Relaxed structures from a DFT study of Ga on Al's site near the interface of amorphous Al2O3 on amorphous InGaZnO4

They can include metastable forms and reference structures, such as a clean host or a free molecule. Learned potentials proposed many of the starting structures, and made any amorphous part.

A periodic cell (Al51Ga21In20O158Zn20), relaxed in r2SCAN:
270
Lattice="11 0 0 0 11 0 0 0 25.6374" pbc="T T T"
O 7.58 9.479 0.224
O 0.284 9.913 0.243
Ga 8.302 3.752 0.32
In 2.574 3.945 0.499
Zn 6.944 0.249 0.678
Zn 3.555 0.535 0.682
O 5.713 7.185 0.669
Ga 5.695 5.297 1.085
O 8.97 5.327 1.104
In 3.581 7.509 1.083
O 1.392 7.715 1.135
In 9.416 9.084 1.059
O 5.849 3.221 1.18
In 10.951 6.139 1.176
O 3.84 5.383 1.315
O 3.083 2.197 1.643
O 9.084 2.66 1.614
Zn 10.988 2.886 1.645
O 3.35 9.803 1.591
O 0.408 0.963 1.746
Zn 1.472 9.637 1.846
O 0.932 4.465 2.185
O 5.825 0.278 2.346
O 9.647 7.537 2.542
O 8.804 10.589 2.473
Ga 5.807 2.108 2.579
O 6.394 5.545 2.874
Zn 8.449 5.806 2.967
Ga 10.377 0.293 3.099
O 4.298 7.689 3.094
Ga 2.845 2.015 3.439
Zn 8.858 2.867 3.518
O 0.408 9.718 3.503
In 4.281 9.869 3.486
O 1.056 6.708 3.709
O 7.168 2.072 3.828
O 4.598 2.669 3.894
Zn 4.991 4.68 3.986
Ga 1.339 4.864 3.977
Ga 10.738 7.972 3.98
O 2.907 0.345 4.145
In 7.387 10.908 4.14
O 9.352 4.542 4.266
Zn 2.877 7.109 4.282
In 6.034 7.31 4.301
O 1.633 2.995 4.366
O 10.107 1.456 4.497
O 6.035 9.375 4.455
O 3.206 5.177 4.568
O 7.929 6.884 5.012
Zn 1.61 10.18 5.043
O 2.965 8.824 5.136
Ga 5.709 2.405 5.513
O 6.172 4.212 5.539
O 8.771 10.054 5.495
Zn 0.117 2.943 5.664
O 10.654 8.11 5.78
O 6.579 0.873 5.945
O 0.846 4.897 5.9
In 8.276 4.976 5.975
O 5.053 6.811 6.129
In 2.787 4.032 6.384
In 9.77 0.536 6.509
O 4.132 2.313 6.589
In 8.668 8.228 6.608
Zn 0.284 6.521 6.747
O 0.828 10.736 6.733
In 3.875 8.28 6.948
O 9.708 2.625 7.028
Zn 2.729 0.915 7.111
O 1.484 2.512 7.177
O 4.137 10.382 7.323
Zn 5.64 5.379 7.378
O 9.4 6.287 7.398
O 1.739 7.667 7.616
In 6.343 10.808 7.678
O 7.419 4.424 7.805
O 7.027 8.795 7.8
Ga 0.804 9.278 7.899
O 3.987 4.497 8.031
O 8.423 0.403 8.159
In 8.073 2.546 8.519
O 6.06 1.869 8.644
Ga 4.394 2.703 8.558
O 10.103 9.029 8.615
In 0.237 3.042 8.797
Zn 8.527 5.506 9.038
O 3.316 1.156 9.118
O 4.186 8.308 9.057
Ga 3.863 10.201 9.235
O 5.919 6.096 9.269
O 1.939 9.751 9.351
O 10.934 1.1 9.514
O 9.435 3.803 9.647
Zn 2.243 7.585 9.585
In 6.301 8.13 9.66
O 5.689 10.375 9.82
O 1.68 3.894 10.007
In 9.341 10.932 10.02
Zn 1.632 0.512 10.106
Ga 9.975 7.893 10.133
O 8.306 7.056 10.236
Ga 4.685 5.272 10.339
O 4.527 3.406 10.383
O 0.474 6.91 10.371
Zn 6.094 1.266 10.551
O 8.046 1.516 10.584
O 3.195 6.394 10.766
Ga 2.868 3.005 11.191
O 9.732 9.354 11.301
In 1.191 5.319 11.6
O 2.17 1.395 11.687
In 9.194 2.849 11.716
O 3.408 9.352 11.795
O 5.43 5.909 12.017
Zn 7.522 6.269 11.981
Ga 4.23 7.491 11.97
O 5.917 8.456 11.966
O 5.206 1.191 12.226
O 10.955 3.674 12.268
O 8.103 4.516 12.385
Zn 5.041 10.295 12.357
O 2.825 4.23 12.538
O 10.114 1.054 12.723
Ga 0.93 1.27 13.025
Ga 9.81 8.938 13.106
O 8.325 7.728 13.246
Ga 2.315 9.142 13.298
Zn 4.353 4.87 13.432
O 0.575 8.295 13.372
O 3.262 7.369 13.503
O 0.566 5.626 13.638
Ga 5.919 1.989 13.679
O 7.777 2.153 13.753
Ga 6.71 8.427 13.782
O 1.552 10.765 13.894
O 5.851 3.788 13.993
Al 7.723 4.021 14.036
Al 0.057 4.001 14.064
O 6.272 10.185 14.06
O 0.973 2.505 14.338
Al 0.695 7.015 14.612
O 9.516 9.955 14.586
In 9.318 1.073 14.767
O 9.421 3.802 14.837
O 7.406 5.544 14.994
O 3.133 9.25 15.096
O 5.744 7.613 15.229
O 4.13 5.701 15.332
Al 3.661 7.522 15.319
O 5.32 1.43 15.38
O 10.283 7.326 15.602
Al 1.967 10.46 15.634
O 1.994 6.787 15.734
Al 6.201 10.918 15.669
O 3.075 3.408 15.826
Al 5.813 5.704 15.855
Ga 8.684 6.488 15.958
Al 1.411 2.526 16.08
O 0.666 4.272 16.071
Al 2.457 5.058 16.076
Al 9.848 9.031 16.082
O 7.843 0.301 16.221
O 2.267 1.011 16.311
O 8.191 8.305 16.341
Al 4.598 2.754 16.403
O 0.489 9.715 16.374
O 10.535 1.871 16.469
Al 9.812 3.561 16.663
O 5.741 4.098 16.775
O 5.542 9.751 16.8
Al 6.529 8.222 16.94
O 8.068 2.796 17.242
O 8.917 5.12 17.198
O 3.961 7.672 17.291
O 6.615 6.398 17.384
Al 7.273 4.309 17.628
O 2.748 10.178 17.713
Al 7.903 1.141 17.775
O 4.304 1.944 17.932
O 2.522 5.219 17.851
Al 4.202 9.315 17.853
Al 2.645 1.064 18.149
O 1.541 2.588 18.062
Al 1.004 9.599 18.081
Al 2.736 6.883 18.331
O 10.317 3.514 18.498
O 10.188 9.105 18.54
Al 10.889 1.794 18.647
Al 1.155 4.313 18.635
O 1.376 7.958 18.556
O 6.489 0.533 18.651
O 6.759 8.508 18.721
O 0.877 0.215 18.838
O 9.327 0.814 18.761
O 0.117 5.754 18.878
Al 7.204 6.788 19.145
Al 9.458 5.051 19.211
O 7.466 4.741 19.335
O 8.943 6.837 19.329
Al 10.696 7.445 19.263
Al 5.125 1.52 19.474
O 4.56 9.349 19.64
Al 9.482 10.301 19.658
Al 6.389 9.973 19.797
O 3.342 0.903 19.897
O 3.46 6.747 19.946
O 1.874 4.253 20.345
O 5.954 6.395 20.356
O 0.446 1.923 20.455
O 5.994 2.807 20.46
O 7.998 10.181 20.521
Al 0.978 0.207 20.723
Al 4.848 7.769 20.747
Al 6.159 4.629 20.791
O 5.572 0.358 20.884
O 9.775 4.713 20.942
O 2.075 9.765 20.855
Al 3.764 10.484 20.949
O 0.113 7.483 20.994
Al 2.951 5.481 21.058
O 10.452 10.367 21.086
Al 1.3 3.008 21.48
O 6.204 8.782 21.471
O 4.379 4.579 21.637
Al 6.601 1.663 21.825
Al 0.058 5.791 21.81
Al 1.668 8.178 21.773
O 3.617 8.239 22.015
Al 7.594 9.618 22.146
O 1.827 6.284 22.159
O 8.27 2.343 22.256
O 7.194 4.858 22.306
Al 8.879 4.197 22.392
O 1.003 0.474 22.54
O 2.694 2.463 22.504
O 0.436 3.98 22.643
O 3.871 10.936 22.765
Al 4.146 3.377 22.921
Al 10.613 10.243 22.876
O 6.988 0.104 23.017
O 9.064 9.081 22.999
O 5.615 2.407 23.132
O 9.789 5.946 23.09
Al 2.473 0.86 23.312
O 0.769 8.858 23.279
O 5.03 6.434 23.619
Al 4.149 7.903 23.642
Al 6.586 5.756 23.717
Al 5.351 10.826 23.749
Al 9.283 7.465 23.77
Al 8.709 1.726 23.878
O 10.003 0.533 24.194
O 9.316 3.546 24.213
O 7.585 7.164 24.201
Al 0.102 3.939 24.338
O 5.363 9.12 24.26
O 4.061 3.478 24.69
O 2.832 8.044 24.771
O 2.152 0.537 24.973
Al 5.716 2.647 25.026
Al 1.049 8.393 25.017
O 6.698 4.604 25.105
O 5.199 0.812 25.233
O 7.506 1.952 25.186
O 0.997 5.153 25.221
O 10.27 7.663 25.236
Al 6.563 8.219 25.21
O 0.588 2.579 25.351
Al 0.446 0.745 25.51

A periodic cell (Al51Ga21In20O158Zn20), relaxed in r2SCAN:
270
Lattice="11 0 0 0 11 0 0 0 25.6374" pbc="T T T"
O 7.594 9.488 0.244
O 0.293 9.93 0.249
Ga 8.299 3.748 0.322
In 2.575 3.963 0.495
Zn 6.931 0.255 0.676
Zn 3.558 0.55 0.698
O 5.721 7.183 0.651
Ga 5.704 5.304 1.086
O 8.982 5.328 1.078
In 3.598 7.522 1.084
O 1.413 7.728 1.132
In 9.433 9.101 1.082
O 5.873 3.241 1.187
In 10.965 6.15 1.165
O 3.849 5.396 1.321
O 3.096 2.219 1.636
O 9.077 2.664 1.628
O 3.367 9.81 1.59
Zn 10.979 2.901 1.655
O 0.41 0.98 1.763
Zn 1.492 9.647 1.845
O 0.936 4.477 2.172
O 5.824 0.289 2.333
O 9.672 7.529 2.537
O 8.832 10.575 2.534
Ga 5.828 2.111 2.576
O 6.421 5.563 2.868
Zn 8.469 5.794 2.942
Ga 10.405 0.303 3.136
O 4.349 7.71 3.087
Ga 2.877 2.027 3.432
Zn 8.873 2.85 3.539
O 0.433 9.717 3.498
In 4.327 9.889 3.477
O 1.102 6.717 3.692
O 7.175 2.062 3.843
O 4.625 2.684 3.887
Zn 5.02 4.697 3.984
Ga 1.357 4.872 3.96
Ga 10.772 7.962 3.97
O 2.942 0.358 4.144
O 9.359 4.546 4.247
In 7.458 10.922 4.218
O 1.65 3 4.34
Zn 2.924 7.119 4.273
In 6.088 7.339 4.296
O 10.107 1.449 4.539
O 3.227 5.182 4.549
O 6.08 9.406 4.46
O 7.97 6.918 5.029
Zn 1.643 10.173 5.018
O 3.012 8.835 5.124
Ga 5.753 2.408 5.504
O 6.201 4.22 5.529
Zn 0.127 2.908 5.633
O 8.809 10.088 5.617
O 10.705 8.106 5.764
O 0.849 4.882 5.871
O 6.662 0.914 6.007
In 8.297 4.999 5.958
O 5.084 6.807 6.1
In 2.799 4.03 6.343
O 4.149 2.315 6.545
In 9.824 0.519 6.684
Zn 0.318 6.508 6.727
In 8.734 8.236 6.667
O 0.891 10.73 6.719
In 3.931 8.282 6.932
Zn 2.763 0.899 7.045
O 1.507 2.511 7.14
O 9.73 2.627 7.052
O 4.2 10.382 7.302
Zn 5.655 5.376 7.353
O 9.438 6.257 7.379
O 1.808 7.626 7.577
In 6.408 10.821 7.73
O 7.436 4.436 7.791
O 7.034 8.796 7.818
Ga 0.845 9.227 7.83
O 3.991 4.5 8.002
O 8.454 0.412 8.341
In 8.074 2.571 8.512
Ga 4.385 2.706 8.503
O 10.145 8.904 8.469
O 6.056 1.897 8.611
In 0.263 3.077 8.745
Zn 8.518 5.546 9.011
O 4.206 8.308 9.049
O 3.317 1.167 9.054
O 5.935 6.092 9.245
Ga 3.87 10.202 9.194
O 1.953 9.744 9.295
O 10.936 1.105 9.389
O 9.481 3.87 9.622
Zn 2.251 7.579 9.558
In 6.306 8.131 9.666
O 5.651 10.428 9.865
Zn 1.634 0.535 9.983
O 1.684 3.902 10.001
Ga 9.982 7.92 10.057
O 8.316 7.067 10.231
In 9.364 0.189 10.346
Ga 4.7 5.266 10.302
O 4.535 3.397 10.356
O 0.482 6.936 10.377
Zn 6.016 1.391 10.528
O 7.954 1.741 10.63
O 3.186 6.351 10.72
Ga 2.881 3.01 11.173
O 9.71 9.363 11.236
O 2.204 1.37 11.604
In 9.212 3.056 11.637
In 1.22 5.327 11.592
O 3.351 9.317 11.758
Ga 4.181 7.466 11.947
O 5.856 8.453 11.898
O 5.413 5.904 11.992
Zn 7.493 6.325 11.994
O 5.162 1.208 12.211
Zn 4.994 10.307 12.195
O 0.055 3.551 12.288
O 10.101 0.99 12.4
O 8.163 4.615 12.462
O 2.815 4.187 12.566
Ga 0.91 1.249 12.863
Ga 9.731 8.953 13.038
O 8.233 7.818 13.224
Ga 2.238 9.096 13.237
Zn 4.368 4.864 13.435
O 3.11 7.303 13.415
O 0.471 8.292 13.38
Ga 5.938 1.988 13.634
O 0.442 5.595 13.557
Ga 6.572 8.43 13.748
O 7.796 2.108 13.815
O 1.488 10.746 13.812
O 5.89 3.778 13.9
O 6.188 10.217 14.005
Al 0.042 3.963 14.089
Al 7.71 4.048 14.079
O 0.675 2.261 14.366
O 9.511 10.065 14.509
In 9.51 1.192 14.624
Al 0.602 6.956 14.565
O 9.394 3.735 14.844
O 7.374 5.558 15.039
O 5.54 7.525 14.964
O 3.068 9.211 15.031
Al 3.604 7.471 15.231
O 4.069 5.637 15.318
O 5.279 1.502 15.352
O 10.178 7.274 15.534
Al 1.911 10.422 15.555
Al 5.997 10.947 15.575
O 1.919 6.729 15.66
O 3.013 3.336 15.777
O 0.66 4.204 15.931
Al 5.766 5.869 15.887
Al 9.908 9.013 15.896
Al 2.424 5.016 16.031
Al 1.371 2.46 16.079
Ga 8.537 6.538 16.125
O 2.22 0.937 16.299
Al 4.558 2.795 16.425
O 8.277 8.423 16.387
O 0.471 9.678 16.369
O 7.628 0.015 16.468
O 10.462 1.824 16.532
Al 9.736 3.516 16.679
O 5.664 4.152 16.778
O 5.466 9.772 16.773
O 7.973 2.781 17.188
O 8.948 5.078 17.214
O 3.884 7.582 17.239
Al 7.14 9.397 17.224
O 6.758 6.329 17.39
Al 7.218 4.373 17.611
Al 7.84 1.178 17.846
O 2.452 5.166 17.812
Al 4.191 9.19 17.827
O 2.75 10.11 17.751
O 4.274 1.912 17.93
O 1.519 2.555 18.029
Al 2.621 0.99 18.139
Al 0.98 9.564 18.099
Al 2.691 6.825 18.31
O 10.299 3.479 18.494
O 1.333 7.902 18.533
Al 10.866 1.761 18.633
O 6.458 0.515 18.742
Al 1.135 4.266 18.673
O 10.2 9.118 18.679
O 0.87 0.203 18.823
O 9.281 0.805 18.789
O 6.99 8.731 18.806
O 0.108 5.708 18.953
Al 7.217 6.92 19.038
Al 9.419 5.011 19.224
O 8.934 6.813 19.292
Al 10.68 7.423 19.291
O 7.493 4.623 19.352
Al 5.057 1.509 19.511
O 4.608 9.287 19.63
Al 9.457 10.319 19.747
O 3.308 0.849 19.909
O 3.456 6.722 19.923
Al 6.371 10.024 19.978
O 1.908 4.207 20.345
O 5.996 6.439 20.251
O 0.451 1.919 20.441
O 5.951 2.788 20.476
Al 0.99 0.206 20.719
Al 6.2 4.641 20.736
Al 4.852 7.744 20.744
O 7.99 10.326 20.67
O 2.043 9.728 20.838
O 5.506 0.355 20.956
O 9.762 4.699 20.963
Al 2.955 5.465 21.045
O 0.078 7.472 21.027
Al 3.729 10.416 20.979
O 10.462 10.395 21.135
Al 1.312 2.981 21.491
O 6.232 8.787 21.496
O 4.407 4.609 21.62
Al 6.588 1.669 21.843
Al 0.052 5.771 21.815
Al 1.64 8.164 21.777
O 3.632 8.271 21.995
O 1.833 6.283 22.138
Al 7.605 9.633 22.242
O 8.255 2.345 22.263
O 7.189 4.88 22.286
Al 8.856 4.187 22.398
O 1.033 0.498 22.537
O 2.728 2.473 22.504
O 0.462 3.978 22.643
O 3.846 10.906 22.798
Al 4.167 3.411 22.914
Al 10.636 10.267 22.907
O 9.087 9.089 23.047
O 6.977 0.121 23.077
O 5.618 2.423 23.147
O 9.806 5.935 23.118
Al 2.489 0.885 23.332
O 0.786 8.871 23.289
O 5.042 6.463 23.571
Al 4.161 7.93 23.632
Al 6.588 5.771 23.705
Al 9.302 7.46 23.789
Al 5.333 10.841 23.773
Al 8.704 1.727 23.884
O 10.014 0.551 24.201
O 9.314 3.543 24.204
O 7.594 7.175 24.198
Al 0.098 3.957 24.334
O 5.38 9.132 24.269
O 4.069 3.515 24.686
O 2.848 8.056 24.766
O 2.151 0.566 24.989
Al 5.718 2.673 25.03
Al 1.065 8.406 25.025
O 6.696 4.611 25.088
O 5.188 0.839 25.242
O 7.508 1.962 25.197
O 1.007 5.17 25.208
Al 6.581 8.229 25.218
O 10.286 7.675 25.251
O 0.579 2.601 25.361
Al 0.45 0.768 25.529

A periodic cell (Al51Ga21In20O158Zn20), relaxed in HSE06:
270
Lattice="11 0 0 0 11 0 0 0 25.6374" pbc="T T T"
O 7.577 9.462 0.216
O 0.261 9.903 0.225
Ga 8.303 3.751 0.303
In 2.584 3.949 0.488
Zn 6.909 0.225 0.648
O 5.698 7.194 0.642
Zn 3.541 0.544 0.666
In 9.405 9.067 1.046
Ga 5.686 5.309 1.067
O 8.981 5.323 1.079
In 10.953 6.128 1.147
In 3.576 7.517 1.059
O 1.387 7.705 1.109
O 5.837 3.219 1.17
O 3.834 5.397 1.279
O 3.055 2.207 1.633
O 9.081 2.68 1.611
Zn 10.99 2.878 1.615
O 3.338 9.805 1.577
O 0.387 0.948 1.722
Zn 1.46 9.638 1.817
O 0.919 4.466 2.182
O 5.81 0.281 2.317
O 9.658 7.527 2.517
O 8.808 10.554 2.482
Ga 5.816 2.101 2.564
O 6.378 5.562 2.855
Zn 8.441 5.793 2.934
Ga 10.373 0.281 3.084
O 4.292 7.697 3.068
Ga 2.85 2.014 3.432
Zn 8.855 2.85 3.519
O 0.414 9.713 3.487
In 4.274 9.872 3.457
O 1.071 6.707 3.702
O 7.168 2.041 3.813
O 4.606 2.656 3.878
Ga 10.751 7.965 3.946
Zn 5.002 4.665 3.981
Ga 1.356 4.864 3.964
O 2.907 0.338 4.121
In 7.385 10.899 4.13
O 9.301 4.542 4.263
Zn 2.888 7.107 4.265
In 6.013 7.323 4.284
O 1.647 2.998 4.363
O 6.03 9.379 4.399
O 10.119 1.445 4.483
O 3.216 5.171 4.562
O 7.891 6.896 5.004
Zn 1.614 10.169 5.032
O 2.975 8.82 5.127
Ga 5.703 2.394 5.505
O 6.173 4.195 5.527
O 8.75 10.066 5.503
Zn 0.131 2.95 5.672
O 10.625 8.103 5.739
O 6.57 0.865 5.936
O 0.859 4.905 5.883
In 8.242 5.003 5.954
O 5.056 6.832 6.12
In 2.79 4.028 6.371
In 9.773 0.532 6.49
O 4.138 2.315 6.583
In 8.653 8.224 6.566
Zn 0.279 6.537 6.72
O 0.825 10.73 6.725
In 3.87 8.291 6.934
O 9.735 2.593 7.035
Zn 2.745 0.932 7.116
O 1.495 2.529 7.186
O 4.157 10.386 7.299
Zn 5.632 5.391 7.385
O 9.39 6.304 7.367
O 1.73 7.693 7.614
In 6.374 10.812 7.67
O 7.433 4.429 7.785
O 7.06 8.807 7.804
Ga 0.822 9.306 7.925
O 3.988 4.489 8
O 8.441 0.416 8.151
In 8.091 2.554 8.508
Ga 4.415 2.715 8.558
O 6.085 1.886 8.652
O 10.136 9.06 8.658
In 0.248 3.017 8.809
Zn 8.558 5.509 9.013
O 4.202 8.32 9.026
O 3.341 1.162 9.113
Ga 3.892 10.214 9.194
O 5.917 6.104 9.279
O 1.98 9.767 9.353
O 10.972 1.093 9.55
O 9.445 3.79 9.631
Zn 2.255 7.592 9.582
In 6.3 8.13 9.639
O 5.709 10.371 9.786
O 1.658 3.904 10.017
In 9.373 10.924 9.989
Zn 1.676 0.514 10.142
O 8.325 7.051 10.231
Ga 9.983 7.906 10.155
O 4.511 3.435 10.371
Ga 4.7 5.292 10.374
O 0.483 6.926 10.398
Zn 6.145 1.235 10.549
O 8.095 1.502 10.585
O 3.221 6.429 10.769
Ga 2.861 3.034 11.188
O 9.726 9.369 11.316
In 1.184 5.331 11.61
O 2.179 1.428 11.715
In 9.202 2.846 11.726
O 3.401 9.361 11.847
O 5.44 5.925 12.036
Zn 7.539 6.263 11.981
Ga 4.229 7.511 11.993
O 5.908 8.469 11.967
O 5.26 1.192 12.229
O 10.937 3.711 12.271
O 8.1 4.5 12.393
Zn 5.024 10.308 12.399
O 2.835 4.272 12.516
O 10.137 1.099 12.785
Ga 0.955 1.285 13.068
Ga 9.803 8.936 13.116
O 8.313 7.738 13.243
Ga 2.308 9.14 13.336
Zn 4.356 4.882 13.447
O 0.569 8.3 13.398
O 3.268 7.37 13.527
Ga 5.931 1.997 13.695
O 0.585 5.63 13.654
O 7.783 2.161 13.789
Ga 6.698 8.428 13.782
O 1.558 10.772 13.927
O 5.854 3.793 14.004
Al 7.729 4.024 14.05
Al 0.051 4.013 14.06
O 6.26 10.179 14.082
O 1.011 2.554 14.344
Al 0.697 7.014 14.63
O 9.505 9.955 14.592
In 9.311 1.069 14.786
O 9.43 3.833 14.848
O 7.408 5.542 15.011
O 3.117 9.24 15.122
O 5.749 7.61 15.238
Al 3.657 7.516 15.338
O 5.317 1.431 15.387
O 4.131 5.7 15.352
O 10.272 7.322 15.599
Al 1.963 10.456 15.67
Al 6.197 10.92 15.684
O 1.991 6.781 15.754
O 3.078 3.412 15.852
Al 5.815 5.697 15.865
Ga 8.678 6.485 15.98
Al 1.408 2.537 16.093
O 0.668 4.276 16.121
Al 2.457 5.057 16.1
Al 9.842 9.023 16.073
O 7.836 0.305 16.23
O 2.255 1.017 16.324
O 10.529 1.878 16.448
Al 4.598 2.752 16.417
O 8.193 8.299 16.362
O 0.473 9.71 16.39
Al 9.82 3.566 16.668
O 5.745 4.093 16.785
O 5.539 9.748 16.809
Al 6.523 8.216 16.944
O 8.917 5.117 17.215
O 8.073 2.796 17.25
O 3.958 7.672 17.3
O 6.616 6.393 17.388
Al 7.276 4.305 17.634
O 2.733 10.174 17.704
Al 7.903 1.144 17.781
O 4.299 1.936 17.939
O 2.522 5.222 17.869
Al 4.193 9.315 17.851
O 1.534 2.584 18.074
Al 0.99 9.593 18.095
Al 2.637 1.064 18.156
Al 2.731 6.886 18.338
O 10.316 3.511 18.504
Al 1.142 4.316 18.626
O 1.371 7.955 18.567
O 10.19 9.1 18.563
O 6.489 0.535 18.655
Al 10.891 1.796 18.663
O 6.74 8.497 18.726
O 0.873 0.213 18.845
O 9.331 0.814 18.758
O 0.107 5.753 18.883
Al 7.197 6.78 19.148
Al 9.452 5.051 19.212
O 7.456 4.74 19.339
O 8.935 6.832 19.333
Al 10.688 7.441 19.273
Al 5.12 1.511 19.477
O 4.551 9.352 19.635
Al 9.482 10.305 19.659
Al 6.381 9.969 19.796
O 3.341 0.891 19.894
O 3.463 6.747 19.947
O 1.866 4.257 20.341
O 5.951 6.392 20.363
O 0.448 1.919 20.461
O 5.982 2.806 20.46
O 7.994 10.178 20.509
Al 0.971 0.203 20.728
Al 4.848 7.77 20.739
Al 6.151 4.627 20.793
O 5.57 0.357 20.884
O 9.768 4.708 20.941
O 2.062 9.761 20.853
Al 3.752 10.471 20.946
O 0.105 7.476 20.999
Al 2.947 5.481 21.053
O 10.441 10.374 21.089
Al 1.3 3.012 21.473
O 6.199 8.791 21.457
O 4.369 4.574 21.638
Al 6.596 1.667 21.816
Al 0.056 5.782 21.804
Al 1.659 8.173 21.768
O 3.614 8.25 22.003
O 1.824 6.287 22.149
Al 7.59 9.623 22.133
O 8.259 2.347 22.247
O 7.184 4.854 22.307
Al 8.87 4.202 22.389
O 0.994 0.465 22.539
O 2.685 2.458 22.501
O 0.439 3.985 22.634
O 3.86 10.938 22.753
Al 4.141 3.365 22.912
Al 10.603 10.239 22.872
O 6.991 0.109 23.005
O 9.054 9.076 22.986
O 5.605 2.394 23.125
O 9.784 5.94 23.08
Al 2.462 0.855 23.304
O 0.758 8.852 23.27
O 5.035 6.457 23.605
Al 4.147 7.92 23.628
Al 6.579 5.759 23.712
Al 5.348 10.841 23.721
Al 9.28 7.462 23.754
Al 8.695 1.724 23.863
O 9.985 0.528 24.176
O 9.31 3.543 24.197
O 7.584 7.162 24.186
O 5.364 9.136 24.238
Al 0.098 3.922 24.323
O 4.059 3.475 24.677
O 2.83 8.053 24.758
O 2.137 0.529 24.961
Al 5.712 2.645 25.018
Al 1.04 8.39 25.003
O 6.692 4.614 25.104
O 5.191 0.811 25.213
O 7.5 1.958 25.174
O 0.999 5.119 25.219
O 10.265 7.657 25.22
Al 6.554 8.217 25.182
O 0.565 2.559 25.327
Al 0.428 0.734 25.489
